Relaxed surfaces of N2ZrZn (P3m1)

Miller indices refer to the conventional cell with roughly a = 3.3 Å, c = 5.3 Å. A slab's termination, or an adsorbate's site, needn't be the most stable one. Unless it was free, the lattice is the bulk crystal's, which may come from another functional.

A (10-12) slab (14 N, 7 Zn and 7 Zr atoms), relaxed in r2SCAN with the first 12 atoms held:
28
Lattice="3.2792 0 0 0 7.751 0 0 0 27.1093" pbc="T T F"
Zn 1.64 5.853 11.365
N 0 7.228 11.454
Zr 1.64 1.097 11.808
N 0 2.455 11.88
Zn 0 3.772 13.297
N 1.64 5.147 13.387
Zr 0 6.767 13.74
N 1.64 0.374 13.812
Zn 1.64 1.691 15.23
N 0 3.066 15.319
Zr 1.64 4.686 15.673
N 0 6.044 15.744
Zn 1.64 2.44 7.63
N 0 3.56 7.614
Zr 1.64 5.331 7.963
N 0 6.543 8.005
Zn 0 0.182 9.326
N 1.64 1.557 9.523
Zr 0 3.209 9.9
N 1.64 4.568 9.929
Zn 0 7.396 17.108
N 1.64 1 17.283
Zr 0 2.67 17.716
N 1.64 4.004 17.711
Zn 1.64 5.522 18.865
N 0 6.661 19.134
Zr 1.64 0.532 19.371
N 0 1.792 19.575

A (11-20) slab (14 N, 7 Zn and 7 Zr atoms), relaxed in r2SCAN:
28
Lattice="5.2743 0 0 0 5.6797 0 0 0 24.8376" pbc="T T F"
N 2.391 0.739 7.43
Zn 3.95 1.707 7.357
N 0.05 2.923 7.619
Zr 1.288 4.681 7.681
Zr 1.414 1.785 9.002
N 2.426 3.716 9.062
N 0.196 5.59 9.183
Zn 4.356 3.801 9.253
N 2.482 0.891 10.752
Zn 4.41 0.934 10.81
N 0.13 2.774 10.8
Zr 1.55 4.676 10.808
Zr 1.523 1.825 12.419
N 2.52 3.712 12.419
Zn 4.453 3.708 12.419
N 0.183 5.605 12.419
Zn 4.41 0.934 14.027
N 0.13 2.774 14.037
Zr 1.55 4.676 14.03
N 2.482 0.891 14.086
Zn 4.356 3.801 15.584
N 0.196 5.59 15.654
Zr 1.414 1.785 15.836
N 2.426 3.716 15.776
N 0.05 2.923 17.219
Zr 1.288 4.681 17.157
N 2.391 0.739 17.408
Zn 3.95 1.707 17.481

A (10-11) slab (12 N, 6 Zn and 6 Zr atoms), relaxed in r2SCAN with the first 8 atoms held:
24
Lattice="3.2792 0 0 1.6396 5.9902 0 0 0 28.4195" pbc="T T F"
N 3.279 4.972 12.501
Zr 1.64 3.663 12.871
N 3.279 2.015 13.059
Zn 1.64 0.685 13.418
N 1.64 3.626 15.001
Zr 3.279 2.317 15.372
N 1.64 0.669 15.56
Zn 1.64 5.329 15.919
N 1.64 1.595 7.489
Zn 1.64 3.44 7.842
Zr 3.279 0.424 7.869
N 3.279 4.676 8.059
N 3.279 0.268 9.972
Zr 3.279 4.887 10.256
N 1.64 3.313 10.699
Zn 3.279 2.011 10.777
N 3.279 2.222 17.594
Zr 1.64 0.958 17.812
N 1.64 5.267 18.132
Zn 3.279 3.952 18.362
N 1.64 0.834 20.131
Zr 1.639 5.463 20.225
N 3.28 3.912 20.521
Zn 1.64 2.679 20.604

A (10-13) slab (14 N, 7 Zn and 7 Zr atoms), relaxed in r2SCAN with the first 10 atoms held:
28
Lattice="3.2792 0 0 1.6396 10.0201 0 0 0 25.3135" pbc="T T F"
N 1.64 8.005 10.843
Zr 3.279 9.527 11.502
N 3.279 0.826 11.834
Zn 1.64 4.259 11.984
N 3.279 5.591 12.337
Zr 1.64 7.112 12.997
N 3.279 8.431 13.329
Zn 3.279 1.844 13.479
N 1.64 3.176 13.832
Zr 3.279 4.698 14.492
Zn 1.64 1.663 7.65
N 3.279 2.749 7.849
Zr 1.64 4.424 8.518
N 3.279 5.601 8.8
N 1.64 0.315 9.198
Zn 1.64 9.136 9.182
Zr 3.279 1.998 10.069
N 1.64 3.267 10.298
Zn 3.279 6.585 10.474
N 1.64 6.069 14.765
Zn 3.279 9.543 14.936
N 3.279 0.778 15.292
Zr 1.64 2.439 16.157
Zn 1.64 7.306 16.247
N 3.279 3.683 16.255
N 3.279 8.369 16.707
Zr 1.64 9.949 17.273
N 1.64 1.088 17.732

A (10-11) slab (48 N, 24 Zn and 24 Zr atoms), relaxed in r2SCAN with the first 44 atoms held:
96
Lattice="6.2106 0 0 2.7477 12.6515 0 0 0 30.0027" pbc="T T F"
Zr 3.1 2.548 11.954
Zr 2.234 5.711 11.954
Zr 7.579 8.874 11.954
Zr 6.714 12.037 11.954
N 1.944 0.532 12.142
N 1.078 3.695 12.142
N 6.423 6.858 12.142
N 5.557 10.021 12.142
Zn 6.439 1.762 12.501
Zn 5.573 4.925 12.501
Zn 4.707 8.088 12.501
Zn 3.841 11.251 12.501
N 3.064 2.539 14.084
N 2.198 5.701 14.084
N 7.543 8.864 14.084
N 6.677 12.027 14.084
Zr 2.234 0.612 14.454
Zr 1.369 3.774 14.454
Zr 6.714 6.937 14.454
Zr 5.848 10.1 14.454
N 6.423 1.758 14.642
N 5.557 4.921 14.642
N 4.692 8.084 14.642
N 3.826 11.247 14.642
Zn 4.707 2.988 15.001
Zn 3.841 6.151 15.001
Zn 2.976 9.314 15.001
Zn 8.321 12.477 15.001
N 2.198 0.602 16.585
N 1.333 3.765 16.585
N 6.677 6.927 16.585
N 5.812 10.09 16.585
Zr 0.503 1.838 16.955
Zr 5.848 5 16.955
Zr 4.982 8.163 16.955
Zr 4.116 11.326 16.955
N 4.692 2.984 17.143
N 3.826 6.147 17.143
N 2.96 9.31 17.143
N 8.305 12.473 17.143
Zn 3.841 1.051 17.502
Zn 2.976 4.214 17.502
Zn 2.11 7.377 17.502
Zn 7.455 10.54 17.502
N 0.251 0.073 8.929
Zn 4.685 11.805 9.048
Zn 1.253 1.708 9.103
N 4.797 6.412 9.119
N 3.928 9.701 9.142
N 5.735 3.115 9.189
Zr 4.698 1.303 9.458
Zr 4.113 4.513 9.512
Zr 3.232 7.669 9.522
Zr 8.369 10.762 9.478
N 2.887 2.574 9.59
N 2.067 5.734 9.705
Zn 6.551 6.899 9.665
N 7.386 8.787 9.707
N 6.478 11.894 9.658
Zn 1.028 4.098 9.839
Zn 5.635 9.663 9.979
N 4.795 1.308 11.543
N 3.957 4.469 11.593
N 3.092 7.651 11.612
N 8.416 10.812 11.567
N 0.467 1.82 19.11
N 5.804 4.973 19.117
N 4.911 8.176 19.113
N 4.061 11.303 19.121
Zr 5.013 3.08 19.446
Zr 4.157 6.251 19.545
Zr 3.25 9.377 19.468
Zr 8.63 12.559 19.452
N 3.824 1.036 19.68
N 2.993 4.189 19.675
N 2.03 7.36 19.682
N 7.437 10.551 19.67
Zn 5.719 11.747 19.949
Zn 2.11 2.295 19.963
Zn 1.235 5.386 19.977
Zn 6.547 8.584 19.979
N 4.947 2.99 21.647
N 3.924 6.217 21.58
N 8.518 12.555 21.645
N 3.144 9.357 21.651
Zr 3.989 1.102 21.789
Zr 3.207 4.344 21.821
Zr 2.07 7.323 21.813
Zr 7.608 10.562 21.801
N 2.097 2.216 22.087
N 1.328 5.318 22.073
N 6.617 8.708 22.057
Zn 4.941 9.715 22.14
N 5.693 11.751 22.079
Zn 1.34 0.33 22.152
Zn 6.709 3.532 22.158
